Na2SrSnSe4 (I-42m)

Na2SrSnSe4 was derived from Li2SrSnSe4 (I-42m; itself a constructed crystal) by replacing Li by Na.

Method
VASP relaxed the cell in r2SCAN, with PBE PAW potentials (Na_pv, Se, Sr_sv, Sn_d), a 520 eV cutoff, Gaussian smearing of 0.1 eV. That geometry also served for G0W0@HSE06 (VASP). A copy was also relaxed with PBEsol (VASP).

Computing times, on virtual CPUs of a shared Intel Xeon server
Method | k-points | One run
r2SCAN (VASP) | 7×7×7 | not given
r2SCAN (GPAW) | 7×7×7 | 3.6 min on 8 CPUs
PBEsol (VASP) | 7×7×7 | not given
LAK (VASP) | 7×7×7 | not given
rMS-RPBEl (VASP) | 7×7×7 | not given
HSE06 (VASP) | 6×6×6 | not given
G0W0@HSE06 (VASP) | 2×2×2 | not given
evGW@r2SCAN (VASP) | 2×2×2 | not given
One run is the wall time to compute the 8-atom cell from scratch, at fixed geometry with those k-points, plus any analysis of its bands, orbitals and charges, which differs between methods. HSE06 (VASP) takes its exact exchange from every second k-point along each axis.

A machine-learned potential finds that this structure, once disturbed, distorts and gains at least 10 meV per atom. The G0W0@HSE06 gap is rough, as its basis and k-mesh aren't fully converged.

Structure
data_Na2SrSnSe4
_symmetry_space_group_name_H-M 'I-42m'
_symmetry_Int_Tables_number 121
_cell_length_a 7.665
_cell_length_b 7.665
_cell_length_c 7.888
_cell_angle_alpha 90
_cell_angle_beta 90
_cell_angle_gamma 90
loop_
_atom_site_label
_atom_site_fract_x
_atom_site_fract_y
_atom_site_fract_z
Na1 0 0.5 0.25
Se1 0.1906 0.1906 0.3138
Sr1 0 0 0
Sn1 0 0 0.5

Properties
Property | r2SCAN | G0W0@HSE06 | PBEsol
Band gap (eV) | 2.29 | 3.51 | 1.70
Formation energy (eV/atom) | −1.270 | n/a | −1.054
Volume per atom (Å³) | 28.96 | n/a | 28.33
Harmonic-mean electron mass (m_e) | 0.280 | n/a | n/a
Harmonic-mean hole mass (m_e) | 1.03 | n/a | n/a

In r2SCAN the gap is indirect; the valence edge is mainly Se p; the conduction edge is mainly Se p, Se s and Sn s. evGW@r2SCAN tends to overestimate gaps. The self-consistent evGW@r2SCAN in the program VASP gives a band gap of 3.80 eV.

Stability
At 0 K, PBEsol finds it unstable, with imaginary vibration at the zone centre (down to 29i cm⁻¹).